Relaxed structures: P4/nmm SrTiN2(001) on Fd-3m Si(100)

1 cell of SrTiN2(001) on 1 of Si(100), with [010] along [011]; the film is strained by −0.9% and −0.9% in the plane and +0.9% along its normal. The learned potential PET-MAD placed the film on the substrate, for up to three pairs of terminations. DFT then relaxed up to 6 Å on each side of the interface, with the rest of the substrate held and the rest of the film rigid, and the same atoms of each slab alone.

The strained slab of P4/nmm SrTiN2(001) alone (12 N, 6 Sr and 6 Ti atoms), relaxed in r2SCAN+rVV10:
24
Lattice="3.8403 0 0 0 3.8403 0 0 0 34.56" pbc="T T F"
Sr 0.002 3.832 6.9
N 1.92 1.911 7.038
Ti 1.92 1.911 8.857
N 3.84 1.91 9.532
N 1.919 3.831 9.531
Ti 3.839 3.83 10.207
N 3.839 3.83 12.033
Sr 1.919 1.91 12.155
Sr 3.839 3.831 14.65
N 1.919 1.91 14.772
Ti 1.919 1.91 16.606
N 3.84 1.91 17.282
N 1.919 3.831 17.285
Ti 3.839 3.83 17.961
N 3.839 3.83 19.795
Sr 1.919 1.91 19.917
Sr 3.839 3.831 22.412
N 1.919 1.91 22.535
Ti 1.92 1.913 24.367
N 3.838 1.913 25.032
N 1.919 3.833 25.033
Ti 0.002 3.834 25.704
N 0.005 3.832 27.524
Sr 1.928 1.915 27.704
